Relaxed point defects in Gd3Y5O12 (P1)

Each is one defect in a periodic cell, named by the atoms that it adds and removes. Nearby atoms may have rearranged, and its site needn't be the most stable one. Unless it was free, the lattice is the bulk crystal's, which may come from another functional.

One interstitial Li atom (Gd12LiO48Y20, net moment 29 μB), relaxed in r2SCAN with the lattice free:
81
Lattice="6.1631 8.7459 -0.0009 -6.147 4.3696 7.5812 -6.1317 4.3728 22.7452" pbc="T T T"
Gd 0.396 3 1.921
O 2.769 6.486 3.274
O -0.851 1.868 3.5
Y 3.084 10.92 3.802
O 1.061 4.126 3.964
O 0.848 6.963 5.408
O 2.758 9.428 5.506
O -2.196 3.342 5.62
Gd 0.398 9.421 5.562
Y -2.674 8.444 7.085
O -2.034 6.173 7.158
O 1.04 11.081 7.215
Y 3.278 10.76 7.329
Y 0.215 6.44 7.484
O -0.465 8.561 7.63
Gd 0.034 13.1 7.563
O -2.313 3.351 9.11
O -3.536 7.766 9.061
O 2.633 9.427 9.058
Y -2.666 5.573 9.24
Gd 0.415 9.971 9.198
O -4.872 5.153 9.349
O -0.311 5.444 9.429
O -0.839 11.883 9.395
O -0.575 8.643 10.798
Y -2.821 8.597 11.02
Y 0.212 12.945 11.126
O 1.256 10.915 11.227
O -2.311 6.377 11.328
Gd 0.017 9.799 12.793
O -4.91 5.259 12.859
Y -6.176 7.113 13.035
Li -4.65 9.461 13.021
Y -3.004 11.62 13.016
O -0.823 11.989 12.961
O -2.365 9.393 13.108
Gd -2.663 5.172 13.249
O -5.257 8.607 14.547
O 1.033 10.531 14.702
Y 0.434 12.777 14.695
O -2.005 6.716 14.82
O -6.731 6.055 15.007
O -3.546 4.193 15.229
Gd -2.99 8.718 15.229
O -3.622 11.014 15.168
Y -6.13 7.617 16.56
O -0.394 12.147 16.685
O -1.767 9.55 16.917
O -3.912 7.515 16.98
Gd -2.622 11.735 17.075
Gd -8.802 6.27 18.472
O -6.446 6.478 18.462
O -3.89 10.624 18.647
Y -5.905 4.244 18.712
Y -2.785 8.595 18.736
Y -6.106 10.886 18.96
O -2.014 12.883 19.057
O -8.448 7.298 20.475
O -3.892 7.65 20.544
O -1.823 9.695 20.477
Y -6.113 7.216 20.6
Y -3.033 11.583 20.608
O -5.257 5.071 20.738
O -6.446 9.44 20.65
O -5.242 12.103 20.745
O -2.192 12.98 22.178
Y -5.884 10.739 22.459
Y -2.852 15.143 22.508
O -3.62 10.443 22.575
O -6.733 6.658 22.737
Y -3.037 12.033 24.114
O -5.331 12.13 24.108
O -6.565 9.449 24.224
Gd -8.808 9.947 24.395
Y -5.696 14.315 24.5
O -3.363 14.255 24.569
O -9.784 8.66 25.983
Gd -5.749 10.845 25.954
O -7.98 10.903 26.369
O -5.337 15.221 26.576
Gd -9.165 9.814 27.968
